Relaxed structures: P4/nmm CaHBr(001) on F-43m ZnSe(110)

3 cells of CaHBr(001) on 2 of ZnSe(110), with [100] along [1-10]; the film is strained by +3.9% and −2.0% in the plane and −1.7% along its normal. The learned potential PET-MAD placed the film on the substrate, for up to three pairs of terminations. DFT then relaxed up to 6 Å on each side of the interface, with the rest of the substrate held and the rest of the film rigid, and the same atoms of each slab alone.

The interface (18 Br, 18 Ca, 18 H, 20 Se and 20 Zn atoms), relaxed in r2SCAN+rVV10:
94
Lattice="3.9914 0 0 0 11.2894 0 0 0 56" pbc="T T F"
Se 3.988 4.357 7.181
Se 3.988 10.001 7.181
Zn 1.991 3.236 7.813
Zn 1.991 8.88 7.813
Zn 0.001 5.633 9.249
Zn 0.001 11.277 9.249
Se 1.995 1.408 9.351
Se 1.995 7.052 9.351
Zn 1.997 2.833 11.349
Se 0.001 4.252 11.305
Zn 1.997 8.478 11.349
Se 0.001 9.897 11.305
Zn 0 0 13.319
Se 1.996 1.411 13.319
Zn 0 5.645 13.319
Se 1.996 7.056 13.319
Zn 1.996 2.822 15.314
Se 0 4.234 15.314
Zn 1.996 8.467 15.314
Se 0 9.878 15.314
Zn 0 0 17.31
Se 1.996 1.411 17.31
Zn 0 5.645 17.31
Se 1.996 7.056 17.31
Zn 1.996 2.822 19.306
Se 0 4.234 19.306
Zn 1.996 8.467 19.306
Se 0 9.878 19.306
Se 1.995 1.399 21.297
Zn 3.991 5.691 21.261
Se 1.995 7.104 21.33
Zn 3.991 11.272 21.302
Se 3.989 4.22 23.209
Zn 1.993 2.822 23.303
Se 3.989 9.882 23.336
Zn 1.993 8.446 23.423
Zn 3.988 0.454 24.856
Zn 3.989 5.932 24.867
Se 1.993 1.625 25.394
Se 1.993 7.082 25.43
Br 3.99 4.457 27.985
Br 3.99 0.601 28.243
Br 3.991 8.276 28.247
Ca 1.994 2.562 29.387
Ca 1.994 6.34 29.407
Ca 1.994 10.077 29.585
H 3.99 2.588 30.679
H 1.994 4.443 30.667
H 3.99 6.301 30.697
H 1.994 0.721 30.753
H 1.994 8.169 30.772
H 3.99 10.09 30.807
Ca 3.99 0.704 32.025
Ca 3.99 4.444 31.99
Ca 3.99 8.185 32.029
Br 1.994 2.562 33.289
Br 1.994 6.326 33.289
Br 1.994 10.089 33.289
Br 3.99 0.681 35.903
Br 3.99 4.444 35.903
Br 3.99 8.207 35.903
Ca 1.994 2.563 37.187
Ca 1.994 6.326 37.187
Ca 1.994 10.089 37.187
H 1.994 0.681 38.473
H 3.99 2.563 38.468
H 1.994 4.444 38.473
H 3.99 6.326 38.468
H 1.994 8.208 38.473
H 3.99 10.089 38.468
Ca 3.99 0.681 39.754
Ca 3.99 4.444 39.754
Ca 3.99 8.207 39.754
Br 1.994 2.562 41.038
Br 1.994 6.326 41.038
Br 1.994 10.089 41.038
Br 3.99 0.681 43.651
Br 3.99 4.444 43.651
Br 3.99 8.207 43.651
Ca 1.987 2.565 44.925
Ca 1.987 6.328 44.925
Ca 1.987 10.092 44.925
H 1.989 0.683 46.214
H 0 2.566 46.209
H 1.989 4.446 46.214
H 0 6.329 46.209
H 1.989 8.21 46.214
H 0 10.092 46.209
Ca 0 0.685 47.488
Ca 0 4.448 47.488
Ca 0 8.211 47.488
Br 1.995 2.568 48.824
Br 1.995 6.331 48.824
Br 1.995 10.094 48.824

The strained slab of P4/nmm CaHBr(001) alone (18 Br, 18 Ca and 18 H atoms), relaxed in r2SCAN+rVV10:
54
Lattice="3.9914 0 0 0 11.2894 0 0 0 34.56" pbc="T T F"
Br 3.99 0.684 6.925
Br 3.99 4.447 6.925
Br 3.99 8.21 6.925
Ca 1.994 2.566 8.259
Ca 1.994 6.329 8.259
Ca 1.994 10.092 8.259
H 1.995 0.682 9.539
H 3.989 2.566 9.535
H 1.995 4.446 9.539
H 3.989 6.329 9.535
H 1.995 8.209 9.539
H 3.989 10.092 9.535
Ca 3.99 0.683 10.824
Ca 3.99 4.446 10.824
Ca 3.99 8.209 10.824
Br 1.995 2.562 12.1
Br 1.995 6.325 12.1
Br 1.995 10.088 12.1
Br 3.991 0.68 14.713
Br 3.991 4.443 14.713
Br 3.991 8.206 14.713
Ca 1.995 2.562 15.998
Ca 1.995 6.325 15.998
Ca 1.995 10.088 15.998
H 1.995 0.68 17.283
H 3.991 2.562 17.279
H 1.995 4.444 17.283
H 3.991 6.325 17.279
H 1.995 8.207 17.283
H 3.991 10.088 17.279
Ca 3.991 0.68 18.565
Ca 3.991 4.443 18.565
Ca 3.991 8.207 18.565
Br 1.995 2.562 19.849
Br 1.995 6.325 19.849
Br 1.995 10.088 19.849
Br 3.991 0.68 22.462
Br 3.991 4.443 22.462
Br 3.991 8.206 22.462
Ca 1.988 2.564 23.736
Ca 1.988 6.327 23.736
Ca 1.988 10.091 23.736
H 1.99 0.682 25.024
H 0.001 2.565 25.02
H 1.99 4.445 25.024
H 0.001 6.328 25.02
H 1.99 8.209 25.024
H 0.001 10.091 25.02
Ca 0.001 0.684 26.299
Ca 0.001 4.447 26.299
Ca 0.001 8.21 26.299
Br 1.996 2.567 27.635
Br 1.996 6.33 27.635
Br 1.996 10.093 27.635
